Relaxed surfaces of La2Cu15Zn2 (R-3m)

Miller indices refer to the conventional cell with roughly a = 8.7 Å, c = 12.8 Å. A slab's termination, or an adsorbate's site, needn't be the most stable one. Unless it was free, the lattice is the bulk crystal's, which may come from another functional.

A (0001) slab with OH added as an adsorbate (45 Cu, 1 H, 6 La, 1 O and 6 Zn atoms), relaxed in r2SCAN with the first 29 atoms held:
59
Lattice="8.6111 0 0 -4.3056 7.4574 0 0 0 27.2383" pbc="T T F"
Zn 0 0 6.627
Cu 0 2.466 7.453
Cu -2.13 3.742 7.478
Cu 2.13 3.742 7.478
Cu -2.17 6.224 7.453
Cu 2.17 6.224 7.453
Cu 0 7.431 7.478
Cu 2.085 1.204 7.634
Cu 6.526 1.204 7.634
Cu 4.306 5.049 7.634
Zn 0 4.972 8.065
La 4.306 2.486 9.261
La 0 0 9.612
Cu -1.251 2.789 9.574
Cu 1.251 2.789 9.574
Cu -2.516 4.98 9.574
Cu 2.516 4.98 9.574
Cu -1.265 7.147 9.574
Cu 1.265 7.147 9.574
Zn 0 4.972 10.785
Cu 2.19 1.264 11.499
Cu 6.421 1.264 11.499
Cu 4.306 4.929 11.499
Cu 4.306 0 11.637
Cu -2.153 3.729 11.637
Cu 2.153 3.729 11.637
Cu 0 2.529 11.775
Cu -2.116 6.193 11.775
Cu 2.116 6.193 11.775
Zn 4.305 2.492 12.504
La 0.004 0.008 13.661
Cu 3.054 0.325 13.716
Cu 5.556 0.315 13.735
Cu 1.794 2.507 13.726
Cu 6.807 2.488 13.746
Cu 3.024 4.677 13.741
Cu 5.56 4.657 13.712
La 0.001 4.985 13.969
Zn 4.291 2.507 15.074
Cu -0.009 2.488 15.636
Cu -2.18 6.233 15.637
Cu 2.143 6.245 15.735
Cu 2.15 1.273 15.791
Cu 6.415 1.266 15.846
Cu 4.303 4.975 15.777
Cu 4.278 0.043 16.009
Cu 2.157 3.738 16.039
Cu 6.433 3.742 15.978
Zn 8.574 0.008 16.987
Cu 1.192 2.24 17.801
Cu -1.243 2.371 17.793
Cu 3.101 5.218 17.821
Cu 5.597 5.176 17.809
Cu -2.026 7.417 17.761
Cu 6.346 0.03 17.91
La 0.058 5.28 18.205
La 4.277 2.17 18.352
O 4.927 0.002 19.452
H 1.154 7.433 20.256

A (0001) slab with OH added as an adsorbate (45 Cu, 1 H, 6 La, 1 O and 6 Zn atoms), relaxed in r2SCAN with the first 29 atoms held:
59
Lattice="8.6111 0 0 -4.3056 7.4574 0 0 0 27.2383" pbc="T T F"
Zn 0 0 6.627
Cu 0 2.466 7.453
Cu -2.13 3.742 7.478
Cu 2.13 3.742 7.478
Cu -2.17 6.224 7.453
Cu 2.17 6.224 7.453
Cu 0 7.431 7.478
Cu 2.085 1.204 7.634
Cu 6.526 1.204 7.634
Cu 4.306 5.049 7.634
Zn 0 4.972 8.065
La 4.306 2.486 9.261
La 0 0 9.612
Cu -1.251 2.789 9.574
Cu 1.251 2.789 9.574
Cu -2.516 4.98 9.574
Cu 2.516 4.98 9.574
Cu -1.265 7.147 9.574
Cu 1.265 7.147 9.574
Zn 0 4.972 10.785
Cu 2.19 1.264 11.499
Cu 6.421 1.264 11.499
Cu 4.306 4.929 11.499
Cu 4.306 0 11.637
Cu -2.153 3.729 11.637
Cu 2.153 3.729 11.637
Cu 0 2.529 11.775
Cu -2.116 6.193 11.775
Cu 2.116 6.193 11.775
Zn 4.306 2.486 12.506
La 0 0 13.691
Cu 3.061 0.31 13.729
Cu 5.551 0.31 13.729
Cu 1.799 2.496 13.729
Cu 6.812 2.496 13.729
Cu 3.044 4.652 13.729
Cu 5.567 4.652 13.729
La 0 4.972 13.942
Zn 4.306 2.486 15.083
Cu 0 2.489 15.644
Cu -2.15 6.213 15.644
Cu 2.15 6.213 15.644
Cu 2.17 1.253 15.788
Cu 6.441 1.253 15.788
Cu 4.306 4.951 15.788
Cu 4.306 0.023 16.045
Cu 2.173 3.717 16.045
Cu 6.438 3.717 16.045
Zn 0 0 17.061
Cu -1.217 2.152 17.787
Cu 1.218 2.152 17.788
Cu -3.051 5.328 17.787
Cu 3.051 5.327 17.787
Cu -1.832 7.436 17.788
Cu 1.833 7.436 17.787
La 0 4.972 18.034
La 4.307 2.487 18.653
O 4.318 2.5 20.752
H 4.33 2.514 21.709

A (0001) slab (45 Cu, 6 La and 6 Zn atoms), relaxed in r2SCAN with the first 29 atoms held:
57
Lattice="8.6111 0 0 -4.3056 7.4574 0 0 0 27.2383" pbc="T T F"
Zn 0 0 6.627
Cu 0 2.466 7.453
Cu -2.13 3.742 7.478
Cu 2.13 3.742 7.478
Cu -2.17 6.224 7.453
Cu 2.17 6.224 7.453
Cu 0 7.431 7.478
Cu 2.085 1.204 7.634
Cu 6.526 1.204 7.634
Cu 4.306 5.049 7.634
Zn 0 4.972 8.065
La 4.306 2.486 9.261
La 0 0 9.612
Cu -1.251 2.789 9.574
Cu 1.251 2.789 9.574
Cu -2.516 4.98 9.574
Cu 2.516 4.98 9.574
Cu -1.265 7.147 9.574
Cu 1.265 7.147 9.574
Zn 0 4.972 10.785
Cu 2.19 1.264 11.499
Cu 6.421 1.264 11.499
Cu 4.306 4.929 11.499
Cu 4.306 0 11.637
Cu -2.153 3.729 11.637
Cu 2.153 3.729 11.637
Cu 0 2.529 11.775
Cu -2.116 6.193 11.775
Cu 2.116 6.193 11.775
Zn 4.306 2.486 12.487
La 0 0 13.699
Cu 3.057 0.31 13.732
Cu 5.554 0.309 13.732
Cu 1.797 2.493 13.732
Cu 6.813 2.492 13.732
Cu 3.044 4.655 13.732
Cu 5.565 4.654 13.732
La -0.001 4.971 13.932
Zn 4.304 2.485 15.03
Cu -0.001 2.484 15.659
Cu -2.155 6.214 15.659
Cu 2.151 6.214 15.659
Cu 2.172 1.254 15.804
Cu 6.437 1.254 15.803
Cu 4.304 4.949 15.802
Cu 4.304 0.021 16.042
Cu 2.171 3.717 16.041
Cu 6.438 3.717 16.042
Zn 8.61 -0.001 17.097
Cu -1.228 2.156 17.819
Cu 1.226 2.156 17.82
Cu -3.053 5.316 17.819
Cu 3.05 5.315 17.82
Cu -1.825 7.441 17.82
Cu 1.822 7.442 17.82
La -0.002 4.971 18.007
La 4.306 2.486 18.245

A (10-11) slab with OH added as an adsorbate (60 Cu, 1 H, 8 La, 1 O and 8 Zn atoms), relaxed in r2SCAN with the first 39 atoms held:
78
Lattice="8.6111 0 0 0 9.7861 0 0 0 28.4868" pbc="T T F"
Cu 4.306 5.384 6.818
La 4.306 2.198 7.409
La 0 6.976 7.476
Cu 2.188 4.695 7.705
Cu 6.423 4.695 7.705
Cu 2.137 9.629 7.701
Cu 6.475 9.629 7.701
Cu 3.057 7.172 7.904
Cu 5.554 7.172 7.904
Cu 1.223 2.211 7.986
Cu 7.388 2.211 7.986
Cu 0 4.275 8.813
Cu 4.306 9.191 8.775
Zn 0 0.051 8.96
Zn 4.306 4.862 9.216
Cu 2.589 1.131 9.762
Cu 6.022 1.131 9.762
Cu 2.138 3.545 9.828
Cu 6.473 3.545 9.828
Cu 1.788 6.03 9.769
Cu 6.823 6.03 9.769
Cu 2.138 8.452 9.783
Cu 6.474 8.452 9.783
Zn 4.306 7.076 10.407
Zn 0 2.111 10.468
Cu 4.306 2.805 10.732
Cu 0 7.743 10.686
Cu 1.255 0.008 11.629
Cu 7.356 0.008 11.629
Cu 3.047 4.888 11.666
Cu 5.565 4.888 11.666
Cu 2.124 2.397 11.995
Cu 6.487 2.397 11.995
La 0 4.916 11.976
Cu 2.183 7.323 11.975
Cu 6.428 7.323 11.975
La 4.306 9.777 12
Cu 0 1.646 13.016
Cu 4.306 6.56 12.97
Cu 2.116 0.871 14.041
Cu 6.482 0.888 14.011
La 4.3 3.319 13.999
Cu 2.183 5.825 13.999
Cu 6.431 5.823 13.996
La 0.002 8.233 13.976
Cu 1.259 3.316 14.318
Cu 7.349 3.321 14.319
Cu 3.043 8.197 14.381
Cu 5.559 8.197 14.373
Cu 0 5.399 15.226
Cu 4.293 0.464 15.28
Zn 4.318 6.117 15.527
Zn 8.601 1.154 15.577
Cu 2.155 4.663 16.147
Cu 2.543 2.184 16.198
Cu 6.068 2.192 16.204
Cu 6.44 4.668 16.151
Cu 6.946 7.073 16.235
Cu 6.405 9.555 16.201
Cu 1.679 7.077 16.263
Cu 2.183 9.527 16.279
Zn 8.602 3.376 16.779
Zn 4.187 8.155 17.071
Cu 8.573 8.836 17.124
Cu 4.306 3.922 17.158
Cu 3.108 5.956 17.944
Cu 1.216 1.106 18.034
Cu 5.531 6.01 17.977
Cu 7.34 1.054 18.067
Cu 6.379 8.377 18.246
Cu 2.101 3.527 18.272
Cu 6.483 3.518 18.278
Cu 2.069 8.388 18.415
La 4.293 1.229 18.49
La 0.023 6.058 18.772
Cu 8.59 2.825 19.18
O 1.009 7.698 19.996
H 0.611 8.484 20.382
